Relaxed structures from a DFT study of an O vacancy near the interface of amorphous HfO2 on amorphous InGa3Zn2O8

They can include metastable forms and reference structures, such as a clean host or a free molecule. Learned potentials proposed many of the starting structures, and made any amorphous part.

A periodic cell (Ga30Hf40In10O159Zn20), relaxed in r2SCAN:
259
Lattice="11 0 0 0 11 0 0 0 25.96" pbc="T T T"
O 6.27 8.376 0.006
Ga 0.839 4.845 0.203
O 0.607 1.339 0.384
Ga 1.781 9.353 0.547
O 4.485 5.743 0.739
O 4.251 10.996 0.667
O 0.536 8.019 0.805
O 3.421 8.457 0.92
Zn 4.727 1.891 0.999
O 10.234 5.823 0.965
In 9.693 2.444 1.093
O 7.643 9.966 1.333
Zn 7.233 0.855 1.729
O 1.799 5.514 1.696
O 7.157 5.869 1.707
Zn 7.053 7.969 1.793
In 9.744 9.822 1.824
O 0.984 10.357 1.923
Ga 1.362 1.298 2.132
O 6.17 2.624 2.14
Zn 5.673 4.59 2.07
Ga 4.464 9.781 2.1
O 3.127 2.025 2.229
Ga 0.453 6.771 2.28
O 9.024 7.795 2.337
O 0.554 3.045 2.381
O 9.293 0.858 2.47
Ga 8.858 5.578 2.542
In 3.422 6.79 2.466
O 8.826 3.697 2.563
Zn 2.611 3.861 2.688
O 5.198 8.088 2.868
O 5.709 0.067 3.027
O 1.632 7.851 3.205
O 4.213 4.929 3.379
O 3.272 10.151 3.459
Zn 7.47 2.867 3.644
O 10.55 5.773 3.575
Zn 3.968 0.986 3.748
Ga 1.43 9.665 3.729
Ga 0.168 4.061 3.907
O 1.11 0.764 4.044
O 10.298 9.642 3.996
O 8.117 6.049 4.284
In 10.014 0.804 4.492
In 9.035 7.944 4.487
Ga 6.671 10.644 4.518
O 1.909 4.247 4.575
Ga 5.423 7.89 4.722
O 7.081 8.882 4.684
O 3.437 6.937 4.873
O 7.953 0.977 4.954
O 10.224 2.955 5.034
O 6.489 3.571 5.096
Ga 3.456 5.089 5.168
O 3.653 1.714 5.465
Ga 7.156 5.187 5.554
O 1.667 9.46 5.649
O 5.847 6.446 5.745
In 1.796 1.076 6.038
O 5.847 0.167 6.076
Ga 2.758 8.072 6.135
Zn 4.987 2.868 6.224
O 9.759 7.875 6.432
O 4.554 8.731 6.357
O 10.758 0.291 6.534
Zn 0.015 9.287 6.724
Ga 7.41 1.069 6.798
Ga 10.45 3.381 6.804
O 4.038 4.516 6.833
O 7.957 5.174 7.242
Ga 4.578 10.434 7.215
O 1.032 2.561 7.314
O 10.569 5.126 7.277
Zn 5.658 7.307 7.426
O 6.31 2.329 7.581
O 9.093 2.311 7.573
Ga 9.136 6.597 7.605
O 2.05 7.436 7.703
O 8.316 10.756 7.811
Ga 9.932 0.65 8.211
O 7.427 7.645 8.217
Zn 0.947 5.883 8.276
O 0.508 9.829 8.629
In 7.707 3.608 8.667
Ga 2.395 10.393 8.71
O 5.758 10.384 8.66
Ga 4.22 4.681 8.776
O 4.564 6.671 8.886
Ga 7.466 9.411 8.867
Zn 1.817 2.667 8.989
O 3.809 2.868 9.119
Zn 5.509 1.529 9.205
O 10.232 6.891 9.174
Ga 2.866 7.403 9.455
O 6.031 4.629 9.572
O 2.403 5.455 9.578
O 3.451 9.175 9.678
O 2.042 0.77 9.87
O 9.972 0.999 10.037
Ga 10.797 8.717 9.982
O 7.235 2.035 10.075
O 9.01 9.314 10.11
In 6.354 6.642 10.187
O 8.902 4.158 10.424
O 6.482 8.827 10.492
O 1.335 7.771 10.597
O 1.195 3.124 10.745
Ga 9.603 5.871 10.654
Ga 4.916 9.902 10.676
O 4.896 0.734 10.826
Ga 8.367 0.92 11.011
Zn 0.603 0.43 11.083
In 3.336 2.003 11.193
O 8.19 6.846 11.171
Ga 1.884 4.803 11.399
Zn 7.264 3.462 11.543
O 3.586 4.034 11.667
O 0.014 5.303 11.669
Ga 8.022 8.783 11.679
O 0.16 9.617 11.838
O 5.116 6.697 11.871
In 10.31 3.137 11.995
O 7.77 10.661 12.205
O 4.62 9.411 12.412
O 8.38 2.095 12.498
Ga 4.77 5.071 12.518
Ga 1.168 8.04 12.483
O 0.019 1.28 12.76
O 2.145 6.317 12.816
O 2.814 0.923 12.899
O 6.274 4.128 12.961
Zn 5.748 8.063 13.201
O 1.314 3.71 13.318
O 10.624 7.401 13.387
O 7.652 8.231 13.375
Zn 10.402 10.434 13.428
Zn 3.495 10.223 13.62
O 9.738 4.191 13.796
Hf 0.28 5.514 13.856
O 2.145 8.62 14.047
Hf 7.438 0.792 14.074
Hf 1.569 1.921 14.086
O 4.327 5.236 14.366
Zn 8.959 7.443 14.541
O 5.742 2.017 14.685
Hf 3.208 6.92 14.703
O 8.962 10.68 14.717
Hf 5.774 4.011 15.025
O 4.948 7.936 14.969
O 0.57 10.822 15.036
O 8.472 2.13 15.33
O 6.157 10.612 15.274
O 1.682 5.667 15.361
O 3.032 2.422 15.483
O 3.338 10.567 15.522
O 7.357 5.062 15.576
O 10.093 5.956 15.598
O 0.383 2.225 15.73
Hf 9.161 4.081 15.793
Hf 9.956 0.852 16.099
Hf 4.618 0.994 16.099
Hf 1.591 9.467 16.133
O 7.963 7.887 16.154
Hf 6.18 8.859 16.43
O 2.716 7.673 16.595
O 0.009 8.12 16.689
O 5.427 3.931 17.01
Hf 1.833 3.001 17.131
O 10.968 4.131 17.055
Hf 0.699 6.217 17.07
O 5.483 7.176 17.547
O 10.129 10.387 17.493
O 5.949 1.199 17.612
O 8.451 4.271 17.704
Hf 9.147 8.497 17.735
Hf 6.858 5.621 17.791
O 9.518 1.833 17.88
O 3.501 1.887 17.88
O 4.957 9.698 17.944
O 7.505 9.699 17.907
O 2.168 10.106 17.876
O 2.192 4.831 18.01
Hf 3.69 8.078 18.431
O 1.048 1.793 18.536
O 8.241 6.847 18.675
Hf 5.277 2.842 18.792
Hf 10.056 3.647 18.891
O 10.754 5.773 18.899
O 1.655 7.52 18.979
Hf 6.397 10.931 19.218
Hf 10.055 0.413 19.252
Hf 2.663 0.512 19.303
O 6.072 4.769 19.407
O 10.134 8.446 19.543
O 3.834 6.457 19.674
O 6.91 2.095 19.796
Hf 1.775 5.626 19.915
O 4.615 0.932 19.988
O 3.242 9.416 20.095
O 8.348 10.808 20.127
O 0.77 10.787 20.156
O 0.722 3.907 20.321
O 8.848 4.524 20.256
O 4.182 3.444 20.424
Hf 9.455 6.503 20.435
O 9.855 2.082 20.459
Hf 0.968 8.775 20.509
O 6.126 9.75 20.944
O 2.344 1.613 21.127
Hf 4.731 5.323 21.173
Hf 7.606 3.257 21.28
O 0.399 6.796 21.264
O 8.048 7.691 21.316
Hf 0.543 2.305 21.536
O 2.647 5.595 21.744
Hf 8.09 9.632 21.814
Hf 4.353 9.046 21.866
O 10.256 9.493 21.93
Hf 4.194 2.009 21.988
O 6.627 4.9 21.976
O 5.283 7.181 22.017
O 2.265 8.44 22.16
O 6.21 2.137 22.501
O 9.127 5.714 22.462
O 4.199 10.964 22.521
O 8.682 2.816 22.942
O 4.222 3.968 22.898
Hf 7.226 6.676 22.939
O 0.455 3.487 23.135
Hf 1.607 6.759 23.075
O 0.408 0.939 23.233
O 7.189 8.702 23.497
O 8.65 10.76 23.506
Hf 10.643 10.155 23.744
Hf 9.627 4.388 23.878
O 3.141 1.718 24.022
O 0.285 8.197 23.958
O 4.259 8.924 24.021
Hf 7.076 2.198 24.405
O 3.082 6.356 24.404
O 0.293 5.788 24.526
O 5.772 5.956 24.466
Hf 3.897 10.864 24.555
O 6.042 0.304 24.687
Hf 1.244 2.185 24.668
O 8.462 6.552 24.726
Hf 4.117 4.477 24.78
O 1.893 10.289 24.948
O 8 3.922 25.067
Hf 7.467 9.955 25.156
O 5.392 2.996 25.404
Hf 4.612 7.45 25.358
Hf 10.166 7.354 25.401
O 10.643 3.496 25.532
O 2.308 3.821 25.492
O 9.577 9.41 25.529
Zn 7.179 5.484 25.809
O 8.171 1.276 25.895

A periodic cell (Ga30Hf40In10O159Zn20, charge +2), relaxed in r2SCAN:
259
Lattice="11 0 0 0 11 0 0 0 25.96" pbc="T T T"
Ga 0.932 4.908 0.187
O 0.589 1.442 0.466
Ga 1.789 9.408 0.541
O 4.189 0.058 0.628
O 4.463 5.816 0.839
In 9.564 2.438 0.86
O 0.441 8.159 0.865
O 3.415 8.516 0.939
O 10.302 5.902 0.974
Zn 4.756 1.886 1.058
O 7.805 9.87 1.273
Zn 7.303 0.728 1.683
O 1.831 5.569 1.73
O 7.154 5.886 1.684
Zn 7.044 8.004 1.721
In 9.847 9.804 1.751
O 1.034 10.429 1.932
Zn 5.62 4.645 1.981
O 6.223 2.748 2.058
Ga 4.419 9.89 2.092
Ga 1.403 1.34 2.18
O 3.196 2.009 2.332
Ga 0.483 6.812 2.304
O 9.267 0.985 2.415
O 8.989 7.766 2.395
O 9.023 3.833 2.527
Ga 8.854 5.816 2.492
In 3.413 6.824 2.538
O 0.84 3.145 2.6
Zn 2.668 3.879 2.679
O 5.839 0.013 2.801
O 5.182 8.1 2.889
O 1.658 7.952 3.157
Zn 7.515 2.958 3.415
O 4.228 4.806 3.469
O 3.299 10.268 3.512
Ga 10.6 3.98 3.608
O 10.576 5.817 3.621
Ga 1.457 9.741 3.739
O 10.2 9.686 3.898
O 1.027 0.726 4.091
Zn 3.83 1.102 4.066
O 8.087 6.165 4.318
In 9.921 0.744 4.465
In 9.035 8.045 4.539
Ga 6.568 10.753 4.454
Ga 5.562 7.988 4.675
O 7.082 9.031 4.833
O 7.85 1.034 4.863
O 2.951 6.543 4.856
O 10.161 2.934 5.037
O 6.89 3.557 5.128
Ga 4.131 5.243 5.304
O 5.245 0.448 5.504
O 3.133 2.26 5.464
Ga 7.224 5.285 5.623
O 5.698 6.392 5.63
O 1.487 9.329 5.594
Ga 2.519 7.878 5.995
O 4.33 8.617 6
In 1.538 1.11 6.129
Ga 7.309 2.129 6.247
O 9.646 7.952 6.508
O 10.479 0.241 6.553
Ga 10.288 3.501 6.79
Ga 4.539 10.342 6.767
Zn 10.989 9.282 6.853
Zn 4.164 2.608 7.043
O 4.13 4.584 6.965
O 10.541 5.234 7.164
O 7.918 5.133 7.308
O 2.945 0.041 7.368
O 8.813 2.474 7.446
O 0.642 2.461 7.478
Zn 5.512 7.699 7.492
O 6.069 2.28 7.559
Ga 9.098 6.596 7.651
O 1.947 7.457 7.692
O 5.728 9.73 7.992
Ga 9.646 0.804 8.164
O 7.406 7.523 8.214
O 7.997 10.959 8.183
Zn 0.852 5.914 8.328
O 0.477 9.82 8.695
In 7.438 3.651 8.822
Ga 7.535 9.286 8.809
Zn 6.226 0.801 8.858
O 3.521 2.979 8.933
Ga 4.076 4.816 8.871
O 4.501 6.787 8.871
Ga 2.236 10.415 8.961
Zn 1.551 2.7 9.089
O 10.182 6.856 9.209
Ga 2.772 7.443 9.424
O 2.334 5.526 9.597
O 5.818 4.667 9.668
O 3.399 9.188 9.66
O 1.999 0.881 9.999
O 9.93 1.079 9.997
Ga 10.759 8.742 10.05
O 8.987 9.266 10.139
O 4.872 0.516 10.167
O 7.133 2.048 10.158
In 6.291 6.671 10.164
O 6.434 8.892 10.392
O 8.722 4.22 10.474
O 1.299 7.822 10.611
O 0.919 3.302 10.729
Ga 9.498 5.894 10.709
Ga 4.829 9.793 10.719
In 3.664 2.006 10.907
Ga 8.354 0.951 10.994
Zn 0.534 0.552 11.155
O 8.085 6.893 11.192
Ga 1.802 4.837 11.447
O 3.539 4.04 11.523
O 10.922 5.441 11.727
Ga 7.939 8.838 11.681
Zn 7.339 3.514 11.756
O 0.142 9.687 11.827
O 5.12 6.673 11.891
In 10.34 3.13 12.123
O 7.66 10.716 12.162
O 8.48 2.071 12.514
Ga 4.752 5.009 12.472
Ga 1.16 8.1 12.493
O 4.633 9.465 12.461
O 3.137 1.174 12.759
O 2.095 6.373 12.786
O 0.216 1.307 12.918
O 6.053 3.857 13.038
Zn 5.724 8.019 13.222
O 1.304 3.83 13.293
O 7.611 8.302 13.383
Zn 10.41 10.454 13.445
O 10.629 7.528 13.461
Zn 3.448 10.351 13.569
O 9.643 4.259 13.768
Hf 0.186 5.591 13.859
Hf 1.911 2.111 14.039
O 2.191 8.687 14.006
Hf 7.446 0.822 14.082
O 4.235 5.263 14.267
Zn 9.004 7.648 14.542
Hf 3.162 6.925 14.649
O 8.909 10.7 14.705
O 5.781 1.892 14.899
O 4.93 7.887 14.967
O 0.328 10.514 15.131
Hf 5.353 3.839 15.163
O 6.184 10.488 15.222
O 8.581 2.145 15.299
O 1.624 5.72 15.311
O 3.252 2.89 15.432
O 3.062 10.909 15.367
O 7.079 4.93 15.612
O 10.014 5.958 15.605
O 0.747 1.965 15.714
Hf 8.935 4.156 15.727
Hf 10.03 0.856 16.064
Hf 1.584 9.424 16.129
Hf 4.757 0.632 16.249
O 8.019 7.877 16.161
Hf 6.199 8.755 16.374
O 2.71 7.659 16.565
O 10.991 8.097 16.767
O 10.968 4.034 16.942
Hf 0.632 6.168 17.027
Hf 1.909 2.991 17.117
O 5.305 4.003 17.173
O 4.764 9.808 17.474
O 9.972 10.402 17.52
O 5.493 7.212 17.611
O 6.069 1.193 17.694
O 8.442 4.29 17.698
O 3.537 1.786 17.818
Hf 6.805 5.573 17.826
Hf 9.11 8.497 17.788
O 9.601 1.854 17.852
O 2.139 10.087 17.877
O 2.162 4.838 17.974
O 7.365 9.598 18.008
Hf 3.676 8.095 18.383
O 1.094 1.79 18.584
O 8.221 6.813 18.695
Hf 5.286 2.801 18.834
Hf 10.098 3.648 18.83
O 10.765 5.748 18.868
O 1.693 7.536 19.006
Hf 10.164 0.466 19.227
Hf 6.551 0.007 19.315
Hf 2.693 0.492 19.291
O 6.149 4.705 19.508
O 3.863 6.425 19.628
O 10.125 8.395 19.573
O 6.97 2.087 19.849
Hf 1.812 5.631 19.882
O 4.663 0.946 19.992
O 3.447 9.426 20.011
O 8.461 10.816 20.134
O 8.892 4.501 20.237
O 0.828 10.74 20.151
O 0.757 3.926 20.315
O 4.156 3.445 20.414
Hf 9.464 6.469 20.42
O 9.902 2.096 20.466
Hf 0.935 8.745 20.502
O 6.211 9.787 20.982
O 2.355 1.587 21.129
Hf 4.748 5.331 21.151
Hf 7.63 3.315 21.281
O 0.416 6.764 21.273
O 8.075 7.663 21.329
Hf 0.58 2.354 21.531
O 2.689 5.603 21.723
Hf 4.406 9.052 21.836
Hf 8.168 9.615 21.804
O 10.317 9.453 21.938
Hf 4.196 2.004 21.971
O 6.623 4.908 22.042
O 5.315 7.184 22.023
O 2.322 8.44 22.08
O 6.207 2.15 22.502
O 9.141 5.683 22.46
O 4.21 10.962 22.502
O 4.223 3.966 22.883
Hf 7.251 6.674 22.938
O 8.651 2.87 22.987
Hf 1.666 6.776 23.036
O 0.474 3.514 23.166
O 0.409 0.988 23.258
O 7.256 8.687 23.505
O 8.688 10.775 23.456
Hf 10.705 10.17 23.726
Hf 9.665 4.398 23.896
O 3.155 1.738 24.008
O 0.404 8.222 23.972
O 4.234 8.921 24.023
Hf 7.037 2.182 24.377
O 3.116 6.345 24.411
O 0.361 5.819 24.523
O 5.793 5.949 24.54
Hf 3.904 10.873 24.526
O 6.04 0.304 24.654
Hf 1.277 2.196 24.691
Hf 4.147 4.481 24.737
O 8.527 6.467 24.735
O 1.854 10.368 24.949
Hf 7.513 9.969 25.104
O 8.146 3.781 25.268
O 5.421 3.016 25.398
Hf 10.221 7.37 25.354
Hf 4.603 7.472 25.383
O 9.616 9.411 25.432
O 2.37 3.827 25.537
O 10.731 3.568 25.563
O 8.145 1.152 25.838
Zn 7.232 5.396 25.793
O 6.241 8.447 25.947

A periodic cell (Ga30Hf40In10O159Zn20, charge +2), relaxed in r2SCAN:
259
Lattice="11 0 0 0 11 0 0 0 25.96" pbc="T T T"
O 6.245 8.464 0.01
Ga 0.911 4.9 0.163
O 0.766 1.427 0.405
Ga 1.819 9.449 0.525
O 4.161 0.071 0.669
O 4.52 5.815 0.763
O 10.307 5.914 0.944
O 0.446 8.212 0.899
O 3.437 8.511 0.936
Zn 4.75 1.915 1.073
In 9.843 2.459 1.052
O 7.734 9.994 1.312
Zn 7.302 0.887 1.57
O 1.85 5.583 1.671
O 7.203 5.899 1.678
Zn 7.065 7.997 1.746
In 9.847 9.778 1.761
Zn 5.68 4.663 2.01
O 1.166 10.436 1.96
O 6.231 2.73 2.067
Ga 4.46 9.85 2.095
Ga 1.481 1.345 2.162
O 9.5 0.825 2.337
Ga 0.528 6.825 2.278
O 3.239 2.053 2.43
O 0.689 3.092 2.433
In 3.488 6.849 2.449
O 8.978 7.816 2.389
O 9.001 3.786 2.461
Ga 8.922 5.669 2.486
Zn 2.666 3.922 2.763
O 5.734 0.127 2.864
O 5.291 8.146 2.901
O 1.718 7.873 3.241
Zn 7.618 2.925 3.404
O 4.26 5.039 3.438
O 10.597 5.851 3.574
O 3.379 10.12 3.588
Ga 1.511 9.682 3.748
Ga 0.214 4.13 3.918
Zn 3.908 0.961 3.997
O 10.397 9.595 3.982
O 1.153 0.742 4.087
Ga 6.806 10.731 4.245
O 8.15 6.06 4.269
In 10.064 0.792 4.374
In 9.088 7.939 4.511
O 8.019 1.122 4.568
O 1.944 4.374 4.632
Ga 5.424 7.865 4.745
O 10.231 2.986 4.993
O 3.518 7.102 4.996
O 7.086 9.035 4.962
O 6.804 3.443 5.079
Ga 3.491 5.227 5.223
Ga 7.237 5.148 5.515
O 5.869 6.337 5.693
O 5.97 0.43 5.785
O 3.459 1.455 5.797
O 1.748 9.582 5.842
In 1.57 0.852 6.146
Ga 7.129 1.943 6.117
Ga 2.96 8.267 6.307
O 4.867 8.733 6.442
O 10.538 0.151 6.492
O 9.791 7.719 6.456
Ga 10.314 3.33 6.776
Zn 10.981 9.182 6.769
O 3.899 4.63 6.945
Ga 6.253 10.001 6.856
Zn 4.17 2.707 6.968
O 7.933 5.07 7.246
O 8.769 2.238 7.323
O 0.801 2.401 7.341
O 10.515 5.022 7.424
Zn 5.686 7.024 7.447
O 6.047 2.414 7.573
O 8.193 10.19 7.576
Ga 9.123 6.488 7.658
O 2.137 7.408 7.728
Ga 9.443 0.518 7.977
Zn 0.984 5.871 8.194
O 7.422 7.415 8.349
O 5.93 10.226 8.643
In 7.541 3.553 8.69
O 0.327 9.603 8.693
Ga 4.095 4.639 8.947
Zn 5.624 1.17 9.031
Zn 1.547 2.604 8.997
O 3.548 2.822 8.972
O 4.604 6.551 8.953
Ga 7.51 9.16 9.051
O 10.204 6.847 9.273
Ga 2.949 7.289 9.467
O 3.596 9.088 9.466
O 2.322 5.451 9.648
Ga 1.95 9.822 9.571
O 5.91 4.489 9.736
O 9.686 0.851 9.811
O 1.889 0.589 9.917
O 7.124 1.938 10.031
Ga 10.595 8.585 10.077
In 6.306 6.499 10.341
O 8.888 9.241 10.309
O 8.777 4.101 10.4
O 4.777 0.613 10.636
O 1.493 8.074 10.572
O 6.391 8.679 10.607
O 1.051 3.008 10.749
Ga 9.496 5.789 10.691
Ga 4.875 9.791 10.698
Zn 0.275 0.552 10.981
Ga 8.223 0.837 11.011
In 3.252 1.883 11.097
O 8.129 6.773 11.302
Zn 7.059 3.373 11.495
Ga 1.771 4.671 11.471
O 3.52 3.943 11.553
O 10.935 5.255 11.662
O 0.064 9.605 11.824
O 4.936 6.625 11.902
Ga 7.894 8.72 11.861
In 10.133 3.143 12.067
O 7.59 10.62 12.24
O 4.427 9.337 12.396
O 8.255 2.058 12.451
Ga 1.107 8.054 12.537
Ga 4.61 4.982 12.555
O 10.888 1.273 12.722
O 2.053 6.319 12.798
O 2.758 0.93 12.873
O 6.171 4.11 12.939
Zn 5.576 7.996 13.219
O 1.261 3.713 13.263
O 10.523 7.383 13.343
Zn 10.36 10.419 13.443
O 7.487 8.148 13.519
Zn 3.408 10.233 13.651
O 9.648 4.218 13.805
Hf 0.21 5.524 13.864
Hf 7.344 0.781 14.109
Hf 1.488 1.899 14.069
O 2.047 8.617 14.085
O 4.253 5.201 14.394
Zn 8.805 7.251 14.615
O 5.66 2.025 14.711
Hf 3.135 6.911 14.73
O 8.911 10.673 14.704
Hf 5.782 4.026 15.034
O 4.861 7.926 15.003
O 0.568 10.917 15.009
O 6.082 10.604 15.248
O 8.376 2.122 15.321
O 1.625 5.642 15.359
O 2.901 2.363 15.477
O 7.386 5.05 15.549
O 3.271 10.55 15.534
O 0.193 2.364 15.62
O 10.061 5.929 15.608
Hf 9.192 4.009 15.847
Hf 9.905 0.874 16.069
Hf 4.562 0.977 16.127
Hf 1.502 9.495 16.172
O 7.886 7.768 16.259
Hf 6.148 8.865 16.434
O 2.627 7.677 16.599
O 10.948 8.112 16.676
O 5.41 4.007 17
Hf 1.796 3.032 17.122
O 10.973 4.158 17.107
Hf 0.695 6.239 17.095
O 10.2 10.402 17.441
O 5.952 1.258 17.576
O 5.444 7.234 17.571
O 8.449 4.322 17.72
Hf 9.13 8.516 17.75
O 9.499 1.873 17.835
Hf 6.881 5.703 17.764
O 7.516 9.766 17.829
O 3.498 1.93 17.869
O 4.936 9.777 17.882
O 2.164 10.082 17.896
O 2.204 4.853 18.004
Hf 3.66 8.131 18.425
O 1.034 1.758 18.464
O 8.241 6.888 18.73
Hf 5.29 2.902 18.763
Hf 10.049 3.686 18.925
O 10.753 5.804 18.92
O 1.643 7.545 18.982
Hf 10.098 0.449 19.199
Hf 6.426 10.997 19.181
Hf 2.699 0.526 19.295
O 6.093 4.832 19.385
O 10.138 8.488 19.534
O 3.828 6.51 19.668
O 6.927 2.146 19.769
Hf 1.79 5.65 19.919
O 4.647 0.972 19.961
O 3.276 9.468 20.082
O 8.382 10.84 20.073
O 0.788 10.835 20.164
O 0.755 3.905 20.288
O 8.881 4.567 20.309
O 9.891 2.099 20.415
O 4.214 3.486 20.409
Hf 9.471 6.547 20.466
Hf 0.971 8.815 20.511
O 6.151 9.786 20.877
O 2.387 1.63 21.091
Hf 4.76 5.375 21.142
Hf 7.594 3.3 21.274
O 0.418 6.826 21.274
O 8.069 7.735 21.334
Hf 0.578 2.29 21.503
O 2.673 5.619 21.738
Hf 8.099 9.684 21.772
Hf 4.394 9.089 21.851
O 10.289 9.5 21.914
Hf 4.233 2.047 21.963
O 6.65 4.958 21.97
O 5.295 7.22 22.01
O 2.303 8.477 22.128
O 4.28 0.006 22.512
O 6.241 2.174 22.506
O 9.144 5.791 22.536
O 8.734 2.82 22.883
O 4.266 4.007 22.876
Hf 7.229 6.738 22.953
O 0.535 3.505 23.086
Hf 1.655 6.805 23.06
O 0.435 0.978 23.221
O 7.098 8.794 23.431
O 8.669 10.781 23.462
Hf 10.678 10.188 23.714
Hf 9.719 4.356 23.793
O 3.199 1.763 23.974
O 0.377 8.254 23.977
O 4.25 8.97 24.017
Hf 7.103 2.27 24.404
O 3.104 6.387 24.413
O 0.322 5.83 24.498
O 5.791 6.01 24.476
Hf 3.946 10.914 24.542
Hf 1.327 2.215 24.639
Hf 4.172 4.513 24.748
O 6.091 0.357 24.758
O 8.414 6.839 24.779
O 1.916 10.361 24.915
O 8.045 4.037 24.951
Hf 7.504 9.951 25.101
Hf 4.619 7.499 25.346
O 5.427 3.041 25.408
Hf 10.21 7.398 25.37
O 10.715 3.547 25.494
O 2.37 3.86 25.476
O 9.615 9.476 25.472
Zn 7.259 5.561 25.775
O 8.264 1.401 25.863
